Relaxed structures from a DFT study of HF adsorbed on bare cubic TaN(100), distorted

They can include metastable forms and reference structures, such as a clean host or a free molecule. Learned potentials proposed many of the starting structures, and made any amorphous part.

A slab (FHN48Ta48), relaxed in r2SCAN+rVV10 with the first 32 atoms held:
98
Lattice="12.4087 0 0 0 12.4087 0 0 0 22" pbc="T T F"
N 0 0 5
N 3.102 0 5
N 6.204 0 5
N 9.306 0 5
Ta 1.551 1.551 5
Ta 4.653 1.551 5
Ta 7.755 1.551 5
Ta 10.858 1.551 5
N 0 3.102 5
N 3.102 3.102 5
N 6.204 3.102 5
N 9.306 3.102 5
Ta 1.551 4.653 5
Ta 4.653 4.653 5
Ta 7.755 4.653 5
Ta 10.858 4.653 5
N 0 6.204 5
N 3.102 6.204 5
N 6.204 6.204 5
N 9.306 6.204 5
Ta 1.551 7.755 5
Ta 4.653 7.755 5
Ta 7.755 7.755 5
Ta 10.858 7.755 5
N 0 9.306 5
N 3.102 9.306 5
N 6.204 9.306 5
N 9.306 9.306 5
Ta 1.551 10.858 5
Ta 4.653 10.858 5
Ta 7.755 10.858 5
Ta 10.858 10.858 5
N 4.598 1.368 7.094
N 10.83 1.394 7.128
N 1.605 1.758 7.1
Ta 9.426 3.12 7.096
N 1.592 4.471 7.102
N 10.862 4.822 7.12
N 4.637 4.861 7.104
Ta 9.159 6.174 7.111
N 4.634 7.555 7.103
N 10.838 7.585 7.14
N 1.598 7.941 7.107
N 7.785 7.924 7.13
Ta 3.31 9.297 7.146
Ta 9.465 9.325 7.112
N 1.595 10.677 7.104
N 4.592 11.039 7.099
N 10.864 11.043 7.138
Ta 9.162 12.403 7.111
Ta 0.145 0.011 7.186
Ta 2.879 0.01 7.158
N 7.771 1.716 7.163
Ta 3.316 3.121 7.155
Ta 6.057 3.108 7.204
Ta 12.319 3.101 7.223
N 7.759 4.474 7.196
Ta 0.152 6.213 7.179
Ta 2.894 6.206 7.15
Ta 6.064 9.303 7.208
Ta 12.322 9.306 7.225
N 7.764 10.681 7.155
Ta 6.285 12.396 7.214
Ta 6.336 6.189 7.257
Ta 4.75 1.442 9.211
Ta 1.462 1.631 9.215
Ta 11.041 1.612 9.223
Ta 1.452 4.575 9.212
Ta 4.741 4.643 9.203
Ta 11.034 4.576 9.215
Ta 7.655 7.649 9.218
Ta 1.422 7.835 9.221
Ta 4.715 7.772 9.199
Ta 10.981 7.874 9.235
Ta 10.974 10.742 9.233
Ta 1.43 10.774 9.226
Ta 4.761 10.923 9.222
Ta 7.573 1.357 9.253
N 3.059 6.211 9.34
N 9.326 6.215 9.31
N 9.31 9.304 9.348
Ta 7.616 10.946 9.253
N 9.287 12.4 9.345
N 3.146 3.087 9.396
Ta 7.62 4.806 9.398
N 3.128 9.315 9.394
N 3.065 12.394 9.368
N 6.232 3.065 9.495
N 12.391 6.212 9.535
N 12.393 12.398 9.546
N 9.364 3.074 9.57
N 6.236 9.299 9.572
N 6.069 6.257 9.704
N 0.033 3.096 9.897
N 0.012 9.31 9.925
N 6.148 12.375 9.957
H 9.151 3.126 10.577
F 7.864 4.665 11.318

A slab (FHN48Ta48), relaxed in r2SCAN+rVV10 with the first 32 atoms held:
98
Lattice="12.4087 0 0 0 12.4087 0 0 0 22" pbc="T T F"
N 0 0 5
N 3.102 0 5
N 6.204 0 5
N 9.306 0 5
Ta 1.551 1.551 5
Ta 4.653 1.551 5
Ta 7.755 1.551 5
Ta 10.858 1.551 5
N 0 3.102 5
N 3.102 3.102 5
N 6.204 3.102 5
N 9.306 3.102 5
Ta 1.551 4.653 5
Ta 4.653 4.653 5
Ta 7.755 4.653 5
Ta 10.858 4.653 5
N 0 6.204 5
N 3.102 6.204 5
N 6.204 6.204 5
N 9.306 6.204 5
Ta 1.551 7.755 5
Ta 4.653 7.755 5
Ta 7.755 7.755 5
Ta 10.858 7.755 5
N 0 9.306 5
N 3.102 9.306 5
N 6.204 9.306 5
N 9.306 9.306 5
Ta 1.551 10.858 5
Ta 4.653 10.858 5
Ta 7.755 10.858 5
Ta 10.858 10.858 5
Ta 2.902 0.007 7.121
Ta 9.128 0.013 7.121
N 4.621 1.371 7.11
N 10.808 1.407 7.115
N 7.762 1.754 7.125
Ta 3.296 3.093 7.149
Ta 9.479 3.121 7.134
N 1.583 4.459 7.113
N 4.59 4.827 7.106
N 10.835 4.855 7.107
Ta 2.918 6.214 7.145
Ta 9.14 6.245 7.111
N 4.603 7.596 7.104
N 10.872 7.564 7.119
N 1.578 7.96 7.12
Ta 9.445 9.249 7.132
Ta 3.299 9.325 7.149
N 1.558 10.687 7.142
N 7.777 10.672 7.142
N 10.783 10.989 7.116
N 4.611 11.058 7.109
Ta 0.034 0.018 7.235
Ta 6.293 0.004 7.223
N 1.546 1.728 7.16
Ta 6.066 3.122 7.2
Ta 12.268 3.096 7.23
N 7.777 4.507 7.154
Ta 0.137 6.207 7.226
Ta 6.278 6.208 7.225
N 7.723 7.933 7.161
Ta 6.056 9.315 7.207
Ta 12.284 9.312 7.243
Ta 7.639 1.448 9.225
Ta 4.758 1.495 9.216
Ta 10.944 4.567 9.194
Ta 1.469 4.728 9.203
Ta 4.758 4.744 9.223
Ta 1.446 7.719 9.215
Ta 4.75 7.673 9.226
Ta 10.94 7.842 9.215
Ta 1.458 10.909 9.24
Ta 4.754 10.924 9.219
Ta 10.99 10.916 9.244
Ta 7.634 10.952 9.236
Ta 1.417 1.462 9.26
N 3.111 3.091 9.307
N 9.303 3.104 9.29
Ta 7.595 4.775 9.254
N 9.278 6.207 9.349
Ta 7.593 7.638 9.257
N 3.106 9.324 9.327
N 9.329 9.336 9.324
N 3.085 0.006 9.413
Ta 10.941 1.497 9.425
N 3.07 6.213 9.44
N 9.281 12.393 9.376
N 6.227 3.105 9.549
N 0.086 3.112 9.59
N 12.33 6.206 9.64
N 6.221 9.309 9.561
N 0.045 9.319 9.673
N 6.176 0.001 9.864
N 6.169 6.21 9.977
N 0.088 12.326 10.231
F 10.729 1.622 11.337
H 0.07 12.356 11.261

A slab (FHN48Ta48), relaxed in r2SCAN+rVV10 with the first 32 atoms held:
98
Lattice="12.4087 0 0 0 12.4087 0 0 0 22" pbc="T T F"
N 0 0 5
N 3.102 0 5
N 6.204 0 5
N 9.306 0 5
Ta 1.551 1.551 5
Ta 4.653 1.551 5
Ta 7.755 1.551 5
Ta 10.858 1.551 5
N 0 3.102 5
N 3.102 3.102 5
N 6.204 3.102 5
N 9.306 3.102 5
Ta 1.551 4.653 5
Ta 4.653 4.653 5
Ta 7.755 4.653 5
Ta 10.858 4.653 5
N 0 6.204 5
N 3.102 6.204 5
N 6.204 6.204 5
N 9.306 6.204 5
Ta 1.551 7.755 5
Ta 4.653 7.755 5
Ta 7.755 7.755 5
Ta 10.858 7.755 5
N 0 9.306 5
N 3.102 9.306 5
N 6.204 9.306 5
N 9.306 9.306 5
Ta 1.551 10.858 5
Ta 4.653 10.858 5
Ta 7.755 10.858 5
Ta 10.858 10.858 5
N 4.628 1.353 7.095
N 1.578 1.742 7.093
N 7.776 1.714 7.127
Ta 9.443 3.128 7.107
N 1.598 4.463 7.104
N 4.587 4.819 7.133
N 10.862 4.84 7.133
Ta 9.158 6.201 7.11
N 4.591 7.592 7.115
N 10.849 7.592 7.146
N 1.606 7.956 7.105
Ta 3.309 9.35 7.139
Ta 9.451 9.321 7.112
N 1.581 10.689 7.095
N 10.866 11.03 7.141
N 4.621 11.064 7.107
Ta 9.171 12.389 7.115
Ta 0.151 0.01 7.208
Ta 2.898 0.012 7.166
N 10.838 1.391 7.15
Ta 3.31 3.072 7.151
Ta 6.052 3.113 7.182
Ta 12.315 3.107 7.232
N 7.75 4.508 7.164
Ta 0.151 6.214 7.199
Ta 2.886 6.209 7.159
N 7.757 7.914 7.156
Ta 6.055 9.311 7.191
Ta 12.32 9.305 7.236
N 7.764 10.677 7.154
Ta 6.307 12.4 7.236
Ta 6.287 6.184 7.261
Ta 7.63 1.432 9.225
Ta 4.757 1.471 9.207
Ta 1.44 1.612 9.213
Ta 10.986 1.664 9.241
Ta 10.981 4.545 9.229
Ta 1.443 4.591 9.218
Ta 4.802 4.784 9.243
Ta 7.625 7.643 9.247
Ta 4.753 7.685 9.223
Ta 1.436 7.824 9.222
Ta 10.983 7.867 9.24
Ta 10.977 10.745 9.235
Ta 1.433 10.796 9.216
Ta 4.764 10.92 9.221
Ta 7.627 10.962 9.248
N 3.144 3.124 9.337
N 9.318 3.102 9.311
N 9.321 6.217 9.31
N 3.137 9.292 9.349
N 9.309 9.296 9.342
N 3.064 6.209 9.386
N 3.065 12.405 9.389
N 9.298 12.407 9.354
N 6.214 3.094 9.475
Ta 7.658 4.765 9.46
N 12.371 0.002 9.56
N 12.374 6.207 9.555
N 6.233 9.312 9.564
N 6.171 0.001 9.884
N 0.038 3.103 9.881
N 0.032 9.312 9.895
N 6.127 6.305 10.253
H 6.181 6.296 11.282
F 7.885 4.64 11.366

A slab (FHN48Ta48), relaxed in r2SCAN+rVV10 with the first 32 atoms held:
98
Lattice="12.4087 0 0 0 12.4087 0 0 0 22" pbc="T T F"
N 0 0 5
N 3.102 0 5
N 6.204 0 5
N 9.306 0 5
Ta 1.551 1.551 5
Ta 4.653 1.551 5
Ta 7.755 1.551 5
Ta 10.858 1.551 5
N 0 3.102 5
N 3.102 3.102 5
N 6.204 3.102 5
N 9.306 3.102 5
Ta 1.551 4.653 5
Ta 4.653 4.653 5
Ta 7.755 4.653 5
Ta 10.858 4.653 5
N 0 6.204 5
N 3.102 6.204 5
N 6.204 6.204 5
N 9.306 6.204 5
Ta 1.551 7.755 5
Ta 4.653 7.755 5
Ta 7.755 7.755 5
Ta 10.858 7.755 5
N 0 9.306 5
N 3.102 9.306 5
N 6.204 9.306 5
N 9.306 9.306 5
Ta 1.551 10.858 5
Ta 4.653 10.858 5
Ta 7.755 10.858 5
Ta 10.858 10.858 5
Ta 2.934 0 7.104
N 10.847 1.372 7.138
N 1.594 1.716 7.1
N 7.775 1.741 7.126
Ta 9.47 3.104 7.108
N 1.598 4.459 7.096
N 7.772 4.492 7.135
N 4.578 4.83 7.095
N 10.834 4.836 7.138
Ta 9.139 6.224 7.111
N 4.571 7.584 7.109
N 10.843 7.586 7.138
N 1.594 7.948 7.101
N 7.755 7.939 7.149
Ta 9.454 9.309 7.116
N 1.588 10.697 7.112
N 7.754 10.679 7.111
N 10.852 11.034 7.14
N 4.662 11.069 7.102
Ta 9.162 12.403 7.122
N 4.654 1.347 7.151
Ta 3.315 3.063 7.154
Ta 6.054 3.104 7.198
Ta 12.317 3.107 7.216
Ta 0.132 6.204 7.187
Ta 2.866 6.206 7.151
Ta 6.276 6.211 7.209
Ta 3.286 9.348 7.159
Ta 6.056 9.302 7.214
Ta 12.317 9.306 7.223
Ta 0.167 12.405 7.192
Ta 6.34 0.018 7.256
Ta 7.66 1.454 9.214
Ta 1.37 1.69 9.22
Ta 10.971 1.673 9.233
Ta 1.423 4.583 9.214
Ta 10.975 4.551 9.239
Ta 4.769 4.729 9.21
Ta 7.628 4.769 9.234
Ta 7.622 7.638 9.247
Ta 4.772 7.664 9.226
Ta 1.429 7.836 9.223
Ta 10.97 7.87 9.243
Ta 1.379 10.714 9.233
Ta 4.754 10.716 9.2
Ta 10.974 10.743 9.238
Ta 7.7 10.936 9.205
N 3.104 3.138 9.341
N 9.319 3.115 9.343
N 3.063 6.201 9.343
N 9.294 6.204 9.342
N 9.319 -0.001 9.363
Ta 4.802 1.607 9.358
N 3.126 9.27 9.434
N 9.307 9.299 9.365
N 6.284 3.138 9.546
N 12.364 6.214 9.543
N 3.03 12.37 9.505
N 12.385 12.405 9.513
N 6.268 9.281 9.594
N 6.145 12.34 9.607
N 12.401 3.13 9.944
N 6.18 6.193 9.939
N 12.396 9.284 9.961
H 3.118 0.04 10.527
F 4.508 1.543 11.278

A slab (FHN48Ta48), relaxed in r2SCAN+rVV10 with the first 32 atoms held:
98
Lattice="12.4087 0 0 0 12.4087 0 0 0 22" pbc="T T F"
N 0 0 5
N 3.102 0 5
N 6.204 0 5
N 9.306 0 5
Ta 1.551 1.551 5
Ta 4.653 1.551 5
Ta 7.755 1.551 5
Ta 10.858 1.551 5
N 0 3.102 5
N 3.102 3.102 5
N 6.204 3.102 5
N 9.306 3.102 5
Ta 1.551 4.653 5
Ta 4.653 4.653 5
Ta 7.755 4.653 5
Ta 10.858 4.653 5
N 0 6.204 5
N 3.102 6.204 5
N 6.204 6.204 5
N 9.306 6.204 5
Ta 1.551 7.755 5
Ta 4.653 7.755 5
Ta 7.755 7.755 5
Ta 10.858 7.755 5
N 0 9.306 5
N 3.102 9.306 5
N 6.204 9.306 5
N 9.306 9.306 5
Ta 1.551 10.858 5
Ta 4.653 10.858 5
Ta 7.755 10.858 5
Ta 10.858 10.858 5
Ta 9.148 0.018 7.112
N 4.609 1.371 7.104
N 1.612 1.733 7.099
N 7.749 1.737 7.138
Ta 9.451 3.097 7.111
N 1.605 4.471 7.095
N 7.782 4.496 7.128
N 4.6 4.86 7.1
Ta 9.186 6.222 7.096
N 4.612 7.573 7.102
N 7.751 7.924 7.119
N 1.568 7.963 7.105
Ta 9.452 9.278 7.11
N 1.571 10.658 7.103
N 7.774 10.687 7.14
N 4.606 11.043 7.107
N 10.827 11.025 7.13
Ta 2.894 12.4 7.146
Ta 6.291 0 7.225
N 10.849 1.375 7.155
Ta 3.324 3.112 7.158
Ta 6.059 3.113 7.186
Ta 12.328 3.089 7.214
N 10.842 4.819 7.162
Ta 0.146 6.211 7.204
Ta 2.888 6.223 7.155
Ta 6.294 6.204 7.222
N 10.852 7.577 7.194
Ta 3.31 9.309 7.15
Ta 6.052 9.316 7.179
Ta 0.14 12.405 7.209
Ta 12.278 9.291 7.257
Ta 7.639 1.436 9.233
Ta 4.774 1.468 9.226
Ta 1.442 1.617 9.222
Ta 1.454 4.544 9.211
Ta 4.742 4.733 9.215
Ta 7.572 4.715 9.222
Ta 1.463 7.748 9.204
Ta 4.753 7.677 9.212
Ta 7.579 7.679 9.215
Ta 10.958 10.751 9.217
Ta 1.49 10.873 9.199
Ta 4.782 10.936 9.221
Ta 7.632 10.976 9.235
Ta 10.997 1.64 9.253
N 9.326 3.094 9.346
Ta 11.04 4.46 9.253
N 3.146 9.313 9.34
N 9.287 9.318 9.31
N 9.303 12.407 9.348
N 3.075 0.009 9.393
N 3.139 3.088 9.368
N 3.058 6.19 9.395
Ta 10.993 7.908 9.397
N 6.219 3.092 9.547
N 12.38 6.167 9.496
N 6.221 9.315 9.536
N 9.248 6.176 9.569
N 12.377 12.402 9.571
N 0.135 9.36 9.707
N 6.191 0.004 9.924
N 6.171 6.199 9.897
N 0.055 3.068 9.957
H 9.461 6.226 10.576
F 10.749 7.768 11.317

A slab (FHN48Ta48), relaxed in r2SCAN+rVV10 with the first 32 atoms held:
98
Lattice="12.4087 0 0 0 12.4087 0 0 0 22" pbc="T T F"
N 0 0 5
N 3.102 0 5
N 6.204 0 5
N 9.306 0 5
Ta 1.551 1.551 5
Ta 4.653 1.551 5
Ta 7.755 1.551 5
Ta 10.858 1.551 5
N 0 3.102 5
N 3.102 3.102 5
N 6.204 3.102 5
N 9.306 3.102 5
Ta 1.551 4.653 5
Ta 4.653 4.653 5
Ta 7.755 4.653 5
Ta 10.858 4.653 5
N 0 6.204 5
N 3.102 6.204 5
N 6.204 6.204 5
N 9.306 6.204 5
Ta 1.551 7.755 5
Ta 4.653 7.755 5
Ta 7.755 7.755 5
Ta 10.858 7.755 5
N 0 9.306 5
N 3.102 9.306 5
N 6.204 9.306 5
N 9.306 9.306 5
Ta 1.551 10.858 5
Ta 4.653 10.858 5
Ta 7.755 10.858 5
Ta 10.858 10.858 5
Ta 9.148 0.052 7.139
N 4.642 1.351 7.108
N 1.613 1.703 7.113
N 7.738 1.749 7.089
Ta 3.285 3.099 7.137
Ta 9.473 3.08 7.117
N 7.761 4.447 7.12
N 1.612 4.488 7.104
N 4.62 4.856 7.133
Ta 9.148 6.147 7.118
Ta 2.913 6.222 7.145
N 10.838 7.549 7.13
N 1.566 7.946 7.112
N 7.821 7.892 7.114
Ta 3.304 9.31 7.103
Ta 9.491 9.301 7.133
N 1.57 10.654 7.101
N 7.835 10.714 7.124
N 10.834 11.053 7.127
Ta 2.929 12.378 7.14
Ta 0.143 0.004 7.219
N 10.877 1.379 7.155
Ta 6.067 3.107 7.234
Ta 12.344 3.093 7.225
N 10.855 4.799 7.156
Ta 0.135 6.191 7.216
Ta 6.335 6.204 7.233
N 4.655 7.59 7.164
Ta 6.14 9.322 7.244
Ta 12.294 9.302 7.235
N 4.66 11.012 7.169
Ta 6.341 12.384 7.226
Ta 7.704 1.503 9.187
Ta 1.443 1.631 9.233
Ta 4.748 1.637 9.204
Ta 1.449 4.577 9.224
Ta 4.753 4.601 9.222
Ta 7.664 4.711 9.212
Ta 1.458 7.746 9.205
Ta 7.664 7.795 9.233
Ta 10.955 7.836 9.225
Ta 7.628 10.752 9.248
Ta 10.954 10.768 9.222
Ta 1.466 10.866 9.195
Ta 11.015 1.661 9.257
Ta 11.012 4.532 9.256
N 3.094 6.217 9.329
N 9.286 6.218 9.321
Ta 4.792 7.853 9.26
N 3.1 9.286 9.33
N 3.09 12.407 9.298
N 9.282 12.381 9.325
N 3.125 3.106 9.43
N 9.331 3.104 9.372
N 9.325 9.299 9.432
N 6.189 0.009 9.547
Ta 4.761 10.777 9.458
N 12.377 0.002 9.584
N 6.162 6.213 9.646
N 12.372 6.194 9.588
N 6.283 3.101 9.664
N 0.059 9.303 9.733
N 0.032 3.102 9.977
N 6.302 9.211 10.257
H 6.251 9.223 11.284
F 4.503 10.866 11.363

A slab (FHN48Ta48), relaxed in r2SCAN+rVV10 with the first 32 atoms held:
98
Lattice="12.4087 0 0 0 12.4087 0 0 0 22" pbc="T T F"
N 0 0 5
N 3.102 0 5
N 6.204 0 5
N 9.306 0 5
Ta 1.551 1.551 5
Ta 4.653 1.551 5
Ta 7.755 1.551 5
Ta 10.858 1.551 5
N 0 3.102 5
N 3.102 3.102 5
N 6.204 3.102 5
N 9.306 3.102 5
Ta 1.551 4.653 5
Ta 4.653 4.653 5
Ta 7.755 4.653 5
Ta 10.858 4.653 5
N 0 6.204 5
N 3.102 6.204 5
N 6.204 6.204 5
N 9.306 6.204 5
Ta 1.551 7.755 5
Ta 4.653 7.755 5
Ta 7.755 7.755 5
Ta 10.858 7.755 5
N 0 9.306 5
N 3.102 9.306 5
N 6.204 9.306 5
N 9.306 9.306 5
Ta 1.551 10.858 5
Ta 4.653 10.858 5
Ta 7.755 10.858 5
Ta 10.858 10.858 5
Ta 2.91 0.008 7.149
N 10.852 1.348 7.125
N 1.584 1.729 7.11
N 7.804 1.695 7.115
Ta 3.303 3.094 7.122
Ta 9.485 3.089 7.121
N 1.596 4.453 7.108
N 7.831 4.524 7.117
N 4.644 4.824 7.14
N 10.838 4.838 7.142
Ta 2.904 6.187 7.149
Ta 9.171 6.263 7.132
N 4.626 7.55 7.119
N 1.601 7.916 7.104
N 7.737 7.945 7.118
Ta 3.286 9.297 7.146
Ta 9.47 9.262 7.111
N 1.614 10.684 7.107
N 7.777 10.656 7.107
N 4.623 11.052 7.112
Ta 9.135 12.39 7.133
Ta 6.347 0.006 7.234
N 4.66 1.372 7.159
Ta 6.17 3.084 7.232
Ta 12.321 3.098 7.223
Ta 0.15 6.196 7.206
Ta 6.328 6.198 7.245
N 10.893 7.579 7.162
Ta 6.065 9.303 7.225
Ta 12.335 9.304 7.227
N 10.834 11.002 7.154
Ta 0.138 12.388 7.199
Ta 1.444 1.609 9.217
Ta 10.972 1.654 9.225
Ta 1.448 4.583 9.219
Ta 4.745 4.605 9.239
Ta 7.623 4.597 9.244
Ta 10.979 4.558 9.237
Ta 7.674 7.665 9.215
Ta 1.454 7.838 9.226
Ta 4.758 7.79 9.214
Ta 1.446 10.765 9.223
Ta 4.734 10.787 9.203
Ta 7.67 10.951 9.195
N 3.094 0.011 9.307
Ta 4.785 1.64 9.259
N 3.098 6.186 9.327
N 9.284 6.175 9.325
Ta 11.021 7.872 9.258
N 9.336 9.303 9.347
Ta 11.018 10.735 9.254
N 9.312 12.406 9.292
Ta 7.671 1.603 9.424
N 3.119 3.097 9.413
N 9.332 3.118 9.375
N 3.135 9.298 9.44
N 12.386 12.405 9.546
N 12.393 6.2 9.56
N 6.283 9.306 9.634
N 6.115 12.4 9.596
N 6.159 6.192 9.678
N 0.026 3.1 9.869
N 0.036 9.301 9.978
N 6.116 3.184 10.229
F 7.885 1.481 11.337
H 6.135 3.153 11.258

A slab (FHN48Ta48), relaxed in r2SCAN+rVV10 with the first 32 atoms held:
98
Lattice="12.4087 0 0 0 12.4087 0 0 0 22" pbc="T T F"
N 0 0 5
N 3.102 0 5
N 6.204 0 5
N 9.306 0 5
Ta 1.551 1.551 5
Ta 4.653 1.551 5
Ta 7.755 1.551 5
Ta 10.858 1.551 5
N 0 3.102 5
N 3.102 3.102 5
N 6.204 3.102 5
N 9.306 3.102 5
Ta 1.551 4.653 5
Ta 4.653 4.653 5
Ta 7.755 4.653 5
Ta 10.858 4.653 5
N 0 6.204 5
N 3.102 6.204 5
N 6.204 6.204 5
N 9.306 6.204 5
Ta 1.551 7.755 5
Ta 4.653 7.755 5
Ta 7.755 7.755 5
Ta 10.858 7.755 5
N 0 9.306 5
N 3.102 9.306 5
N 6.204 9.306 5
N 9.306 9.306 5
Ta 1.551 10.858 5
Ta 4.653 10.858 5
Ta 7.755 10.858 5
Ta 10.858 10.858 5
Ta 9.171 0.018 7.115
N 4.621 1.344 7.108
N 10.866 1.378 7.141
N 1.581 1.719 7.095
Ta 3.309 3.058 7.139
Ta 9.451 3.088 7.112
N 1.606 4.452 7.105
N 4.59 4.816 7.116
N 10.849 4.816 7.146
Ta 9.158 6.207 7.11
N 4.587 7.589 7.133
N 10.861 7.568 7.133
N 1.598 7.945 7.104
Ta 9.443 9.281 7.107
N 1.578 10.666 7.093
N 7.775 10.693 7.127
N 4.628 11.055 7.095
Ta 6.306 0.008 7.236
N 7.764 1.73 7.154
Ta 6.056 3.097 7.192
Ta 12.32 3.103 7.236
N 7.757 4.493 7.157
Ta 0.151 6.194 7.2
Ta 2.885 6.199 7.159
N 7.75 7.9 7.163
Ta 3.31 9.336 7.151
Ta 6.051 9.295 7.182
Ta 12.315 9.301 7.232
N 10.839 11.018 7.15
Ta 0.151 12.398 7.208
Ta 2.898 12.396 7.166
Ta 6.287 6.223 7.261
Ta 7.626 1.445 9.247
Ta 4.764 1.488 9.221
Ta 1.433 1.612 9.217
Ta 10.977 1.663 9.235
Ta 10.982 4.541 9.24
Ta 1.435 4.584 9.223
Ta 4.753 4.723 9.223
Ta 7.624 4.765 9.247
Ta 4.801 7.623 9.243
Ta 1.443 7.817 9.218
Ta 10.981 7.864 9.229
Ta 10.986 10.745 9.241
Ta 1.44 10.796 9.213
Ta 4.757 10.937 9.206
Ta 7.63 10.975 9.225
N 3.136 3.116 9.35
N 9.309 3.112 9.342
N 9.32 6.19 9.31
N 3.144 9.284 9.338
N 9.318 9.307 9.311
N 3.065 0.003 9.39
N 9.297 0.001 9.354
N 3.063 6.199 9.386
Ta 7.657 7.643 9.459
N 6.213 9.313 9.475
N 6.233 3.095 9.564
N 12.374 6.201 9.556
N 12.371 12.406 9.56
N 0.032 3.096 9.895
N 0.038 9.306 9.88
N 6.171 12.406 9.884
N 6.128 6.103 10.253
H 6.181 6.113 11.281
F 7.885 7.769 11.365

A slab (FHN48Ta48), relaxed in r2SCAN+rVV10 with the first 32 atoms held:
98
Lattice="12.4087 0 0 0 12.4087 0 0 0 22" pbc="T T F"
N 0 0 5
N 3.102 0 5
N 6.204 0 5
N 9.306 0 5
Ta 1.551 1.551 5
Ta 4.653 1.551 5
Ta 7.755 1.551 5
Ta 10.858 1.551 5
N 0 3.102 5
N 3.102 3.102 5
N 6.204 3.102 5
N 9.306 3.102 5
Ta 1.551 4.653 5
Ta 4.653 4.653 5
Ta 7.755 4.653 5
Ta 10.858 4.653 5
N 0 6.204 5
N 3.102 6.204 5
N 6.204 6.204 5
N 9.306 6.204 5
Ta 1.551 7.755 5
Ta 4.653 7.755 5
Ta 7.755 7.755 5
Ta 10.858 7.755 5
N 0 9.306 5
N 3.102 9.306 5
N 6.204 9.306 5
N 9.306 9.306 5
Ta 1.551 10.858 5
Ta 4.653 10.858 5
Ta 7.755 10.858 5
Ta 10.858 10.858 5
Ta 2.91 0.017 7.147
N 10.838 1.345 7.13
N 1.57 1.741 7.111
N 7.82 1.688 7.115
Ta 3.308 3.108 7.104
Ta 9.491 3.096 7.132
N 1.575 4.45 7.1
N 7.837 4.513 7.123
N 10.835 4.848 7.128
Ta 2.926 6.176 7.142
Ta 9.154 6.261 7.14
N 4.642 7.555 7.106
N 1.612 7.909 7.113
N 7.731 7.953 7.089
Ta 3.285 9.303 7.14
Ta 9.469 9.277 7.117
N 1.613 10.691 7.104
N 7.763 10.651 7.12
N 4.617 11.062 7.131
Ta 9.148 12.353 7.118
Ta 6.333 -0.001 7.233
N 4.654 1.384 7.163
Ta 6.14 3.119 7.242
Ta 12.299 3.097 7.233
N 4.66 4.811 7.166
Ta 0.146 6.207 7.215
Ta 6.339 6.18 7.23
N 10.883 7.583 7.157
Ta 6.064 9.313 7.231
Ta 12.343 9.298 7.227
N 10.85 10.999 7.156
Ta 0.135 12.394 7.212
Ta 1.454 1.554 9.206
Ta 7.662 1.591 9.234
Ta 10.957 1.635 9.226
Ta 1.463 4.649 9.197
Ta 7.628 4.551 9.248
Ta 10.956 4.562 9.224
Ta 7.706 7.701 9.188
Ta 1.445 7.838 9.233
Ta 4.748 7.839 9.203
Ta 1.448 10.777 9.224
Ta 4.751 10.809 9.22
Ta 7.663 10.924 9.211
N 3.093 0.013 9.325
N 9.285 0.014 9.321
Ta 4.791 1.648 9.259
N 3.1 3.08 9.333
N 3.091 6.202 9.295
N 9.283 6.175 9.327
Ta 11.017 7.866 9.258
Ta 11.013 10.734 9.257
N 9.325 3.095 9.43
N 3.127 9.311 9.434
N 9.331 9.309 9.369
Ta 4.758 4.578 9.455
N 6.188 6.215 9.553
N 12.38 6.206 9.577
N 12.373 12.398 9.579
N 6.161 0.01 9.652
N 6.284 9.307 9.654
N 0.053 3.099 9.754
N 0.032 9.305 9.981
N 6.3 3.01 10.255
H 6.248 3.023 11.282
F 4.496 4.664 11.36

A slab (FHN48Ta48), relaxed in r2SCAN+rVV10 with the first 32 atoms held:
98
Lattice="12.4087 0 0 0 12.4087 0 0 0 22" pbc="T T F"
N 0 0 5
N 3.102 0 5
N 6.204 0 5
N 9.306 0 5
Ta 1.551 1.551 5
Ta 4.653 1.551 5
Ta 7.755 1.551 5
Ta 10.858 1.551 5
N 0 3.102 5
N 3.102 3.102 5
N 6.204 3.102 5
N 9.306 3.102 5
Ta 1.551 4.653 5
Ta 4.653 4.653 5
Ta 7.755 4.653 5
Ta 10.858 4.653 5
N 0 6.204 5
N 3.102 6.204 5
N 6.204 6.204 5
N 9.306 6.204 5
Ta 1.551 7.755 5
Ta 4.653 7.755 5
Ta 7.755 7.755 5
Ta 10.858 7.755 5
N 0 9.306 5
N 3.102 9.306 5
N 6.204 9.306 5
N 9.306 9.306 5
Ta 1.551 10.858 5
Ta 4.653 10.858 5
Ta 7.755 10.858 5
Ta 10.858 10.858 5
Ta 9.176 0.029 7.117
N 4.623 1.356 7.106
N 10.876 1.381 7.14
N 1.573 1.734 7.092
N 7.755 1.732 7.15
Ta 9.45 3.082 7.107
N 1.6 4.457 7.112
N 7.767 4.497 7.145
N 4.584 4.82 7.119
N 10.84 4.822 7.148
Ta 9.167 6.219 7.115
N 4.605 7.589 7.124
N 10.86 7.579 7.146
N 1.598 7.948 7.095
Ta 9.457 9.3 7.108
N 1.6 10.673 7.1
N 7.789 10.704 7.136
N 10.845 11.028 7.142
N 4.612 11.055 7.097
Ta 2.893 0.008 7.161
Ta 6.299 0.009 7.238
Ta 3.305 3.068 7.152
Ta 6.052 3.104 7.194
Ta 12.316 3.108 7.242
Ta 0.15 6.197 7.198
Ta 2.889 6.202 7.155
N 7.752 7.925 7.162
Ta 3.331 9.316 7.155
Ta 6.051 9.312 7.173
Ta 12.324 9.306 7.231
Ta 0.159 12.401 7.206
Ta 6.248 6.231 7.252
Ta 7.629 1.447 9.246
Ta 4.771 1.488 9.225
Ta 1.442 1.605 9.212
Ta 10.975 1.664 9.237
Ta 10.983 4.548 9.243
Ta 1.437 4.579 9.223
Ta 7.66 4.736 9.225
Ta 4.788 4.754 9.232
Ta 7.62 7.643 9.25
Ta 1.432 7.821 9.212
Ta 10.98 7.865 9.242
Ta 10.981 10.742 9.236
Ta 1.426 10.789 9.219
Ta 4.774 10.938 9.212
Ta 7.638 10.984 9.231
N 3.143 3.126 9.348
N 9.307 3.112 9.35
N 3.054 6.195 9.343
N 3.122 9.312 9.304
N 9.315 9.298 9.337
N 9.305 0.006 9.356
N 9.308 6.206 9.353
Ta 4.757 7.651 9.438
N 3.07 12.404 9.377
N 6.258 9.323 9.496
N 12.37 0.002 9.556
N 6.237 3.101 9.561
N 12.373 6.199 9.553
N 6.182 0.003 9.902
N 0.033 3.093 9.883
N 0.03 9.306 9.898
N 6.297 6.121 10.229
H 6.288 6.144 11.26
F 4.55 7.786 11.347
